Relaxed structures from a DFT study of these cases:
- pentakis(dimethylamido)tantalum adsorbed on a full inhibitor layer of acetic acid (bound by AcOH → C2H3O2* + ½ H2; 7.4 per nm²) on bare W(110)
- the reaction Ta(NMe2)5 → Ta(NMe2)4* + NMe2* (Ta(NMe2)5 = pentakis(dimethylamido)tantalum) at a full inhibitor layer of acetic acid (bound by AcOH → C2H3O2* + ½ H2; 7.4 per nm²) on bare W(110)
- the reaction [C2H3O2]* + Ta(NMe2)5 → NMe2* + [C2H3O2]Ta(NMe2)4* (Ta(NMe2)5 = pentakis(dimethylamido)tantalum) at a full inhibitor layer of acetic acid (bound by AcOH → C2H3O2* + ½ H2; 7.4 per nm²) on bare W(110)
- pentakis(dimethylamido)tantalum adsorbed on a full inhibitor layer of acetic acid (bound by AcOH → C2H3O2* + ½ H2; 7.4 per nm²), less one molecule per cell, on bare W(110)
- the reaction Ta(NMe2)5 → Ta(NMe2)4* + NMe2* (Ta(NMe2)5 = pentakis(dimethylamido)tantalum) at a full inhibitor layer of acetic acid (bound by AcOH → C2H3O2* + ½ H2; 7.4 per nm²), less one molecule per cell, on bare W(110)
- the reaction [C2H3O2]* + Ta(NMe2)5 → NMe2* + [C2H3O2]Ta(NMe2)4* (Ta(NMe2)5 = pentakis(dimethylamido)tantalum) at a full inhibitor layer of acetic acid (bound by AcOH → C2H3O2* + ½ H2; 7.4 per nm²), less one molecule per cell, on bare W(110)

They can include metastable forms and reference structures, such as a clean host or a free molecule. Learned potentials proposed many of the starting structures, and made any amorphous part.

A slab (C32H63N5O22TaW84), relaxed in r2SCAN+rVV10 with the first 42 atoms held:
207
Lattice="12.9382 0 0 -5.9863 11.47 0 0 0 32.5" pbc="T T F"
W 3.862 0.273 6
W 11.586 0.819 6
W 6.373 1.365 6
W 1.159 1.912 6
W 8.883 2.458 6
W 3.669 3.004 6
W -1.545 3.55 6
W 6.179 4.096 6
W 0.965 4.643 6
W 8.69 5.189 6
W 3.476 5.735 6
W -1.738 6.281 6
W 5.986 6.827 6
W 0.772 7.374 6
W 8.497 7.92 6
W 3.283 8.466 6
W -1.931 9.012 6
W 5.793 9.558 6
W 0.579 10.104 6
W -4.635 10.651 6
W 3.09 11.197 6
W 0 0 8.235
W 7.724 0.546 8.235
W 2.51 1.092 8.235
W 10.235 1.639 8.235
W 5.021 2.185 8.235
W -0.193 2.731 8.235
W 7.531 3.277 8.235
W 2.317 3.823 8.235
W 10.042 4.37 8.235
W 4.828 4.916 8.235
W -0.386 5.462 8.235
W 7.338 6.008 8.235
W 2.124 6.554 8.235
W -3.09 7.101 8.235
W 4.635 7.647 8.235
W -0.579 8.193 8.235
W 7.145 8.739 8.235
W 1.931 9.285 8.235
W -3.283 9.832 8.235
W 4.441 10.378 8.235
W -0.772 10.924 8.235
W -1.554 3.553 10.449
W -1.928 9.011 10.447
W 3.856 0.275 10.465
W 11.586 0.814 10.457
W 6.369 1.366 10.481
W 1.159 1.917 10.459
W 8.881 2.456 10.459
W 3.673 3.014 10.471
W 6.172 4.091 10.477
W 0.973 4.641 10.464
W 8.68 5.191 10.458
W 3.483 5.732 10.471
W -1.727 6.285 10.454
W 5.977 6.823 10.475
W 0.776 7.369 10.478
W 8.501 7.919 10.455
W 3.283 8.464 10.468
W 5.796 9.564 10.473
W 0.577 10.107 10.461
W -4.629 10.652 10.46
W 3.089 11.197 10.454
W -0.214 2.735 12.63
W 10.038 4.37 12.638
W 12.922 0.025 12.659
W 7.729 0.526 12.68
W 2.528 1.079 12.669
W 10.194 1.661 12.663
W 5.021 2.182 12.69
W 7.511 3.271 12.67
W 2.295 3.831 12.691
W -0.398 5.472 12.655
W 7.359 5.98 12.661
W 2.142 6.543 12.683
W -3.092 7.119 12.65
W 4.667 7.655 12.675
W -0.581 8.183 12.682
W 7.155 8.763 12.651
W 1.969 9.262 12.656
W -3.289 9.826 12.676
W 4.44 10.407 12.678
W -0.753 10.889 12.653
W 4.811 4.932 12.786
O 12.71 0.017 14.731
O 2.528 0.814 14.748
O 10.147 1.948 14.741
O -0.12 2.841 14.697
O 7.325 3.12 14.737
O 1.961 3.616 14.738
O 9.977 4.167 14.711
O -0.424 5.677 14.723
O 7.657 6.075 14.706
O -3.257 6.985 14.705
O 6.972 8.693 14.717
O 2.048 9.033 14.726
O -3.267 10.062 14.735
O -0.543 10.896 14.718
O 7.507 0.265 14.763
O 5.274 2.253 14.773
O 4.815 4.996 14.759
O 2.249 6.818 14.774
O -0.615 7.897 14.761
O 4.911 7.859 14.765
O 4.647 10.679 14.754
C 10.001 3.061 15.325
C 0.918 3.205 15.32
C 8.664 6.53 15.313
C -0.577 6.773 15.34
C 2.26 7.95 15.345
C 5.936 8.319 15.349
C -3.336 11.17 15.34
C 0.525 11.194 15.329
C 5.642 11.212 15.33
C 6.321 2.662 15.359
C 4.835 5.114 16.056
H 2.754 5.092 16.414
H 3.516 3.527 16.55
O 5.768 5.594 16.685
C 11.535 0.12 16.773
H 11.649 1.2 16.826
C 0.885 3.116 16.813
C 9.833 3.103 16.811
C 3.641 4.583 16.785
C 8.687 6.571 16.805
C -0.687 6.695 16.828
C 2.547 8.032 16.812
C 5.937 8.47 16.835
C 0.58 10.842 16.782
C -3.269 11.167 16.834
C 6.412 2.593 16.85
H 0.362 9.777 16.867
H 9.004 3.767 17.049
H 2.955 9.014 17.036
H 7.216 1.911 17.125
H 1.599 2.361 17.146
H -0.111 2.843 17.149
H -1.422 5.933 17.087
H 3.25 7.254 17.103
H 8.913 7.591 17.122
H 5.09 9.081 17.14
H 3.318 0.54 17.178
H 9.642 2.113 17.214
H 6.658 3.581 17.236
H 9.494 5.935 17.167
H 7.738 6.235 17.208
H 0.266 6.364 17.245
H 6.865 8.932 17.161
H -2.85 10.228 17.19
H 1.558 11.058 17.205
H -4.278 11.287 17.238
H 4.586 11.303 17.193
H 5.474 2.252 17.284
H 10.734 3.516 17.273
H 1.176 4.062 17.263
H 5.822 7.49 17.293
H -0.973 7.652 17.258
H 6.36 11.143 17.345
H -0.195 11.378 17.332
H 1.631 7.909 17.393
H 3.771 4.734 17.858
H 3.563 2.229 18.916
H 0.747 4.966 19.155
H 6.747 5.395 19.22
H 5.701 3.981 19.262
H 1.878 6.32 19.344
H 3.998 8.169 19.362
H 2.159 3.122 19.516
C 2.969 2.463 19.815
H 5.362 7.118 19.764
C 6.391 4.574 19.861
C 1.164 5.688 19.876
H 7.267 3.952 20.108
H 2.542 1.511 20.167
H 0.32 6.316 20.205
C 4.587 7.749 20.192
H 5.465 1.883 20.3
H 2.085 8.276 20.729
H 5.064 8.6 20.702
N 3.791 3.082 20.832
H 0.461 3.367 20.96
N 1.798 5.021 20.985
N 5.738 5.06 21.052
N 3.743 6.997 21.098
C 4.873 2.175 21.181
H 7.042 6.721 21.29
Ta 3.765 5.005 21.522
H 4.468 1.249 21.614
C 0.864 4.132 21.644
C 2.664 7.851 21.564
C 6.648 5.858 21.848
H 5.549 2.629 21.905
H 0.004 4.694 22.039
H 3.068 8.7 22.135
H 7.513 5.257 22.165
H 1.976 7.3 22.206
H 1.338 3.611 22.477
H 6.156 6.239 22.745
H 3.567 2.779 23.542
N 3.734 4.874 23.499
H 3.908 6.94 23.847
C 3.636 3.623 24.228
C 3.818 6.007 24.402
H 4.513 3.473 24.873
H 2.747 3.614 24.874
H 2.926 6.069 25.04
H 4.691 5.916 25.064

A slab (C32H63N5O22TaW84), relaxed in r2SCAN+rVV10 with the first 42 atoms held:
207
Lattice="12.9382 0 0 -5.9863 11.47 0 0 0 32.5" pbc="T T F"
W 3.862 0.273 6
W 11.586 0.819 6
W 6.373 1.365 6
W 1.159 1.912 6
W 8.883 2.458 6
W 3.669 3.004 6
W -1.545 3.55 6
W 6.179 4.096 6
W 0.965 4.643 6
W 8.69 5.189 6
W 3.476 5.735 6
W -1.738 6.281 6
W 5.986 6.827 6
W 0.772 7.374 6
W 8.497 7.92 6
W 3.283 8.466 6
W -1.931 9.012 6
W 5.793 9.558 6
W 0.579 10.104 6
W -4.635 10.651 6
W 3.09 11.197 6
W 0 0 8.235
W 7.724 0.546 8.235
W 2.51 1.092 8.235
W 10.235 1.639 8.235
W 5.021 2.185 8.235
W -0.193 2.731 8.235
W 7.531 3.277 8.235
W 2.317 3.823 8.235
W 10.042 4.37 8.235
W 4.828 4.916 8.235
W -0.386 5.462 8.235
W 7.338 6.008 8.235
W 2.124 6.554 8.235
W -3.09 7.101 8.235
W 4.635 7.647 8.235
W -0.579 8.193 8.235
W 7.145 8.739 8.235
W 1.931 9.285 8.235
W -3.283 9.832 8.235
W 4.441 10.378 8.235
W -0.772 10.924 8.235
W -1.554 3.553 10.449
W -1.928 9.012 10.449
W 3.857 0.275 10.466
W 11.586 0.814 10.458
W 6.37 1.364 10.481
W 1.159 1.917 10.459
W 8.881 2.455 10.459
W 3.673 3.013 10.47
W 6.171 4.092 10.478
W 0.974 4.64 10.463
W 8.68 5.192 10.457
W 3.483 5.732 10.471
W -1.729 6.286 10.454
W 5.977 6.824 10.473
W 0.778 7.371 10.476
W 8.5 7.92 10.453
W 3.282 8.463 10.468
W 5.796 9.563 10.471
W 0.579 10.106 10.461
W -4.628 10.652 10.459
W 3.089 11.194 10.455
W -0.215 2.734 12.632
W 10.037 4.369 12.638
W 7.155 8.762 12.649
W -0.014 0.024 12.659
W 7.728 0.522 12.678
W 2.528 1.082 12.67
W 10.195 1.66 12.662
W 5.024 2.179 12.69
W 7.513 3.269 12.67
W 2.293 3.831 12.691
W -0.399 5.473 12.651
W 7.36 5.982 12.658
W 2.142 6.544 12.683
W -3.096 7.12 12.652
W 4.668 7.654 12.676
W -0.58 8.186 12.678
W 1.971 9.257 12.665
W -3.29 9.829 12.679
W 4.441 10.403 12.674
W -0.753 10.889 12.655
W 4.812 4.928 12.78
O 12.709 0.017 14.73
O 2.526 0.828 14.747
O 10.146 1.948 14.741
O -0.123 2.846 14.703
O 7.332 3.119 14.74
O 1.945 3.651 14.736
O 9.978 4.167 14.71
O -0.439 5.679 14.717
O 7.647 6.066 14.705
O -3.268 6.981 14.708
O 6.977 8.694 14.711
O 2.053 9.011 14.737
O -3.27 10.075 14.741
O 4.646 10.679 14.748
O -0.54 10.895 14.72
O 7.515 0.256 14.76
O 5.285 2.242 14.773
O 4.826 4.994 14.752
O 2.25 6.795 14.777
O -0.628 7.9 14.752
O 4.915 7.862 14.762
C 10.004 3.061 15.324
C 0.902 3.247 15.325
C 8.653 6.522 15.315
C -0.609 6.775 15.33
C 5.94 8.325 15.344
C -3.342 11.185 15.342
C 0.533 11.185 15.327
C 5.638 11.215 15.326
C 6.331 2.651 15.362
C 2.264 7.925 15.352
C 4.853 5.054 16.051
H 3.575 3.376 16.363
H 2.82 4.938 16.565
O 5.732 5.617 16.693
C 11.517 0.132 16.766
H 11.665 1.208 16.819
C 9.84 3.106 16.811
C 0.844 3.237 16.822
C 3.729 4.374 16.767
C 8.667 6.563 16.807
C -0.775 6.708 16.812
C 2.561 7.996 16.819
C 5.943 8.486 16.828
H 0.415 9.746 16.845
C 0.599 10.818 16.775
C -3.295 11.192 16.837
C 6.423 2.563 16.854
H 2.996 8.967 17.043
H 7.26 1.917 17.117
H 9.017 3.776 17.051
H -1.38 5.839 17.064
H 3.248 7.201 17.105
H 8.831 7.596 17.122
H 6.859 8.977 17.146
H 5.079 9.07 17.134
H 3.297 0.56 17.183
H 9.645 2.118 17.216
H 1.67 2.658 17.233
H -0.099 2.812 17.152
H 0.93 4.254 17.206
H 9.508 5.978 17.175
H 7.733 6.182 17.206
H -1.233 7.618 17.191
H -2.894 10.251 17.21
H 1.571 11.058 17.201
H -4.309 11.331 17.223
H 4.551 11.347 17.162
H 5.504 2.165 17.276
H 10.746 3.513 17.269
H 6.615 3.553 17.267
H 0.199 6.567 17.286
H 5.862 7.505 17.288
H -0.193 11.32 17.333
H 1.649 7.902 17.414
H 6.312 11.129 17.36
H 3.938 4.351 17.836
H 4.801 6.318 18.978
H -0.513 9.15 18.959
H 2.499 10.077 19.182
H 4.274 10.083 19.174
H 1.834 5.48 19.275
H 0.063 5.361 19.354
H 4.73 7.994 19.538
H -0.442 7.525 19.658
C 3.381 10.263 19.795
C 0.992 5.279 19.94
C 4.804 6.962 19.868
C -0.487 8.582 19.901
H 0.498 10.985 20.015
H 3.4 11.332 20.062
H 3.854 4.575 20.217
H 1.058 4.229 20.268
H 5.782 6.819 20.353
H -1.439 8.784 20.415
N 0.642 8.982 20.72
N 3.717 6.622 20.773
N 3.373 9.421 20.966
C 0.539 10.414 20.956
C 3.835 5.213 21.113
N 0.994 6.19 21.06
H 5.488 9.43 21.177
H -1.115 6.117 21.322
Ta 2.186 7.815 21.39
H -0.389 10.641 21.502
H 1.383 10.781 21.537
H 4.779 5.032 21.648
H 3.009 4.887 21.743
C 4.574 9.646 21.751
C -0.18 5.972 21.885
H 4.637 10.697 22.071
H -0.196 4.942 22.273
H 4.582 9.017 22.641
H -0.192 6.656 22.735
N 2.195 7.869 23.362
H 1.107 9.663 23.488
H 3.291 6.093 23.608
C 1.588 8.932 24.137
C 2.81 6.866 24.206
H 2.339 9.454 24.746
H 0.825 8.533 24.821
H 2.065 6.385 24.855
H 3.574 7.315 24.856

A slab (C30H60N5O20TaW84), relaxed in r2SCAN+rVV10 with the first 42 atoms held:
200
Lattice="12.9382 0 0 -5.9863 11.47 0 0 0 32.5" pbc="T T F"
W 3.862 0.273 6
W 11.586 0.819 6
W 6.373 1.365 6
W 1.159 1.912 6
W 8.883 2.458 6
W 3.669 3.004 6
W -1.545 3.55 6
W 6.179 4.096 6
W 0.965 4.643 6
W 8.69 5.189 6
W 3.476 5.735 6
W -1.738 6.281 6
W 5.986 6.827 6
W 0.772 7.374 6
W 8.497 7.92 6
W 3.283 8.466 6
W -1.931 9.012 6
W 5.793 9.558 6
W 0.579 10.104 6
W -4.635 10.651 6
W 3.09 11.197 6
W 0 0 8.235
W 7.724 0.546 8.235
W 2.51 1.092 8.235
W 10.235 1.639 8.235
W 5.021 2.185 8.235
W -0.193 2.731 8.235
W 7.531 3.277 8.235
W 2.317 3.823 8.235
W 10.042 4.37 8.235
W 4.828 4.916 8.235
W -0.386 5.462 8.235
W 7.338 6.008 8.235
W 2.124 6.554 8.235
W -3.09 7.101 8.235
W 4.635 7.647 8.235
W -0.579 8.193 8.235
W 7.145 8.739 8.235
W 1.931 9.285 8.235
W -3.283 9.832 8.235
W 4.441 10.378 8.235
W -0.772 10.924 8.235
W 3.858 0.274 10.469
W 11.592 0.816 10.47
W 6.375 1.364 10.484
W 1.155 1.918 10.472
W 8.887 2.456 10.467
W 3.67 3.005 10.458
W -1.553 3.547 10.467
W 6.18 4.088 10.469
W 0.967 4.639 10.467
W 8.683 5.189 10.463
W 3.478 5.734 10.467
W -1.737 6.283 10.463
W 5.974 6.813 10.451
W 0.771 7.37 10.478
W 8.495 7.922 10.458
W 3.278 8.465 10.464
W -1.929 9.015 10.453
W 5.798 9.561 10.464
W 0.578 10.109 10.465
W -4.62 10.67 10.455
W 3.093 11.193 10.457
W 7.154 8.749 12.536
W 7.736 0.534 12.685
W 2.528 1.08 12.679
W 10.219 1.647 12.676
W 5.011 2.199 12.687
W -0.181 2.724 12.678
W 7.511 3.292 12.673
W 2.316 3.836 12.687
W 10.035 4.359 12.672
W 4.81 4.936 12.679
W -0.415 5.467 12.662
W 7.346 6.014 12.66
W 2.116 6.55 12.669
W -3.11 7.113 12.655
W 4.676 7.652 12.664
W -0.592 8.192 12.678
W 1.957 9.268 12.664
W -3.293 9.831 12.686
W 4.449 10.368 12.684
W -0.756 10.901 12.663
W 6.942 11.469 12.682
O 10.236 1.894 14.75
O 7.297 3.223 14.747
O 4.885 5.225 14.75
O -0.468 5.683 14.732
O -3.295 7.011 14.736
O 1.967 9.03 14.735
O -0.549 10.966 14.73
O 7.504 0.338 14.772
O 2.518 0.826 14.757
O 5.231 2.383 14.769
O 0.038 2.859 14.761
O 2.1 3.714 14.753
O 9.991 4.112 14.758
O 7.534 6.299 14.764
O 2.135 6.806 14.759
O 4.789 7.456 14.769
O -0.662 7.905 14.76
O -3.291 10.071 14.764
O 4.624 10.5 14.755
O 6.721 11.263 14.78
C 8.576 6.723 15.345
C -0.648 6.779 15.338
C 2.091 7.93 15.344
C 0.504 11.312 15.344
C 6.248 2.857 15.354
C 10.09 2.999 15.35
C 1.075 3.283 15.353
C 4.88 6.336 15.354
C 5.654 10.903 15.364
C -3.351 11.187 15.357
C 6.244 2.988 16.845
C 10.053 2.976 16.846
C 1.078 3.274 16.85
C 5.007 6.303 16.845
C -0.872 6.703 16.814
C 8.523 6.953 16.826
C 2.202 7.983 16.834
C 0.511 11.1 16.826
C 5.629 10.917 16.862
C -3.287 11.185 16.851
H -1.689 6.004 16.997
H 0.168 10.084 17.02
H 6.594 3.984 17.114
H 6.002 5.939 17.098
H 7.633 7.537 17.068
H 3.018 8.657 17.097
H 12.103 0.349 17.234
H 2.976 0.7 17.224
H 9.615 2.041 17.194
H 0.842 2.27 17.209
H 5.248 2.819 17.249
H 11.078 3.035 17.225
H 2.047 3.59 17.231
H 9.491 3.827 17.227
H 0.301 3.952 17.212
H 2.376 6.995 17.25
H -3.528 7.487 17.156
H -1.119 7.68 17.225
H 6.184 10.053 17.24
H -2.569 10.435 17.179
H 4.604 10.863 17.221
H 1.505 11.251 17.241
H 5.783 0.305 17.301
H 6.948 2.274 17.276
H 4.285 5.598 17.26
H 0.018 6.308 17.31
H 4.869 7.291 17.277
H 1.29 8.397 17.264
H -4.268 10.915 17.253
H 8.45 6.001 17.358
H -2.447 8.816 18.895
H -1.97 4.882 19.052
H -0.763 9.344 19.098
H 1.024 5.276 19.157
H 2.732 5.756 19.154
H 2.243 9.73 19.307
H -2.457 6.53 19.481
C -1.72 9.233 19.612
C 1.916 5.356 19.778
H 2.683 8.08 19.775
C -2.197 5.557 19.891
H -2.086 10.239 19.873
H 2.22 4.338 20.072
C 2.375 9.048 20.161
H -0.438 3.68 20.325
H 9.856 5.141 20.397
H 0.57 10.918 20.428
N -1.068 5.654 20.794
H -3.648 7.899 20.82
N -1.581 8.398 20.777
H 3.193 9.461 20.77
N 1.665 6.188 20.928
N 1.151 8.936 20.929
C -0.68 4.311 21.194
H 3.719 6.672 21.195
C 0.717 10.272 21.307
Ta 0.017 7.291 21.369
C -2.847 8.281 21.473
H -1.506 3.815 21.723
C 2.851 6.288 21.755
H -3.177 9.262 21.845
H 0.188 4.333 21.853
H -0.218 10.239 21.866
H 1.479 10.759 21.934
H 3.134 5.3 22.149
H -2.767 7.604 22.325
H 2.686 6.955 22.603
N -0.084 7.278 23.345
H -1.431 5.667 23.468
H 1.241 8.886 23.626
C -0.897 6.357 24.12
C 0.646 8.186 24.211
H -1.637 6.902 24.724
H -0.276 5.771 24.811
H -0.042 8.762 24.846
H 1.322 7.633 24.879

A slab (C30H60N5O20TaW84), relaxed in r2SCAN+rVV10 with the first 42 atoms held:
200
Lattice="12.9382 0 0 -5.9863 11.47 0 0 0 32.5" pbc="T T F"
W 3.862 0.273 6
W 11.586 0.819 6
W 6.373 1.365 6
W 1.159 1.912 6
W 8.883 2.458 6
W 3.669 3.004 6
W -1.545 3.55 6
W 6.179 4.096 6
W 0.965 4.643 6
W 8.69 5.189 6
W 3.476 5.735 6
W -1.738 6.281 6
W 5.986 6.827 6
W 0.772 7.374 6
W 8.497 7.92 6
W 3.283 8.466 6
W -1.931 9.012 6
W 5.793 9.558 6
W 0.579 10.104 6
W -4.635 10.651 6
W 3.09 11.197 6
W 0 0 8.235
W 7.724 0.546 8.235
W 2.51 1.092 8.235
W 10.235 1.639 8.235
W 5.021 2.185 8.235
W -0.193 2.731 8.235
W 7.531 3.277 8.235
W 2.317 3.823 8.235
W 10.042 4.37 8.235
W 4.828 4.916 8.235
W -0.386 5.462 8.235
W 7.338 6.008 8.235
W 2.124 6.554 8.235
W -3.09 7.101 8.235
W 4.635 7.647 8.235
W -0.579 8.193 8.235
W 7.145 8.739 8.235
W 1.931 9.285 8.235
W -3.283 9.832 8.235
W 4.441 10.378 8.235
W -0.772 10.924 8.235
W 3.859 0.273 10.47
W 11.592 0.816 10.468
W 6.375 1.365 10.484
W 1.156 1.918 10.471
W 8.887 2.456 10.466
W 3.67 3.005 10.459
W -1.552 3.548 10.466
W 6.18 4.088 10.468
W 0.967 4.639 10.467
W 8.683 5.189 10.463
W 3.478 5.734 10.468
W -1.736 6.283 10.464
W 5.973 6.811 10.451
W 0.772 7.37 10.479
W 8.495 7.922 10.458
W 3.279 8.465 10.463
W -1.928 9.014 10.455
W 5.799 9.561 10.463
W 0.577 10.109 10.465
W -4.619 10.671 10.455
W 3.093 11.194 10.458
W 7.155 8.749 12.535
W 12.93 -0.001 12.679
W 7.736 0.535 12.683
W 2.529 1.079 12.679
W 10.219 1.646 12.675
W 5.012 2.199 12.687
W -0.181 2.722 12.676
W 7.511 3.294 12.674
W 2.316 3.837 12.687
W 10.036 4.359 12.671
W 4.811 4.936 12.681
W -0.413 5.466 12.663
W 7.345 6.012 12.659
W 2.117 6.551 12.673
W -3.108 7.113 12.657
W 4.677 7.653 12.663
W -0.589 8.191 12.684
W 1.957 9.268 12.663
W -3.292 9.83 12.687
W 4.45 10.368 12.682
W -0.755 10.9 12.666
O 10.238 1.894 14.749
O 7.297 3.224 14.748
O -0.464 5.674 14.733
O -3.293 7.002 14.738
O 1.972 9.037 14.732
O -0.544 10.965 14.734
O 7.506 0.341 14.769
O 2.51 0.824 14.757
O 5.232 2.383 14.768
O 0.038 2.848 14.755
O 2.099 3.705 14.753
O 9.991 4.112 14.755
O 4.882 5.229 14.753
O 7.535 6.292 14.762
O 2.142 6.814 14.767
O 4.794 7.46 14.768
O -0.657 7.896 14.769
O -3.299 10.069 14.763
O 4.628 10.5 14.753
O 6.726 11.258 14.775
C 10.097 3 15.348
C 1.076 3.265 15.35
C 8.58 6.708 15.346
C -0.64 6.769 15.344
C 2.1 7.941 15.345
C 0.509 11.313 15.343
C 6.248 2.855 15.355
C 4.879 6.341 15.355
C 5.66 10.897 15.361
C -3.37 11.184 15.357
C 6.244 2.987 16.846
C 10.081 2.982 16.843
C 1.077 3.247 16.845
C 5.003 6.312 16.847
C -0.843 6.687 16.824
C 8.528 6.922 16.829
C 2.21 8.009 16.835
C 0.526 11.104 16.826
C 5.641 10.892 16.858
C -3.315 11.172 16.852
H -1.636 5.964 17.022
H 0.168 10.095 17.03
H 6.553 3.996 17.111
H 5.999 5.956 17.103
H 7.673 7.555 17.071
H 3.004 8.712 17.096
H 12.206 0.259 17.248
H 2.69 0.715 17.248
H 9.628 2.059 17.201
H 0.714 2.282 17.203
H 11.114 3.016 17.201
H 2.076 3.443 17.23
H 9.548 3.848 17.232
H 0.393 4.018 17.205
H -3.497 7.399 17.173
H -1.108 7.658 17.237
H 6.098 9.965 17.219
H -4.181 10.634 17.246
H -2.422 10.63 17.162
H 4.614 10.936 17.217
H 1.528 11.241 17.228
H 5.818 0.325 17.308
H 6.978 2.303 17.275
H 5.256 2.778 17.252
H 4.283 5.606 17.265
H 8.392 5.969 17.348
H 0.065 6.319 17.306
H 2.414 7.03 17.26
H 4.859 7.302 17.273
H 1.284 8.397 17.257
H -2.426 8.83 18.687
H 2.121 5.568 18.92
H -1.832 4.454 19.229
H -0.816 9.355 19.212
H 0.496 4.997 19.33
H -2.507 6.086 19.366
H 1.571 9.92 19.449
C -1.835 9.167 19.552
C 1.481 5.212 19.744
H 2.208 8.283 19.676
C -2.26 5.188 19.929
H -2.277 10.124 19.873
H 1.923 4.267 20.096
H -3.877 7.661 20.218
C 1.892 9.181 20.201
H 9.747 4.745 20.314
N -1.857 8.189 20.616
H 3.45 6.683 20.651
H 2.764 9.615 20.715
N 1.39 6.184 20.808
H -0.507 3.535 20.959
N -1.332 5.492 20.993
C -3.223 7.969 21.049
H 0.014 10.84 20.985
N 0.823 8.882 21.127
C 2.695 6.397 21.4
Ta -0.275 7.187 21.406
H -3.649 8.893 21.465
C -0.94 4.261 21.662
C 0.349 10.113 21.739
H -3.273 7.194 21.815
H 3.056 5.476 21.881
H -1.811 3.778 22.128
H 2.661 7.185 22.153
H 1.154 10.594 22.315
H -0.201 4.456 22.441
H -0.486 9.92 22.414
N -0.395 7.184 23.387
H -2.15 6.03 23.489
H 1.338 8.332 23.704
C -1.447 6.535 24.149
C 0.564 7.821 24.274
H -1.028 5.789 24.839
H -2.002 7.266 24.753
H 1.045 7.081 24.927
H 0.069 8.558 24.921
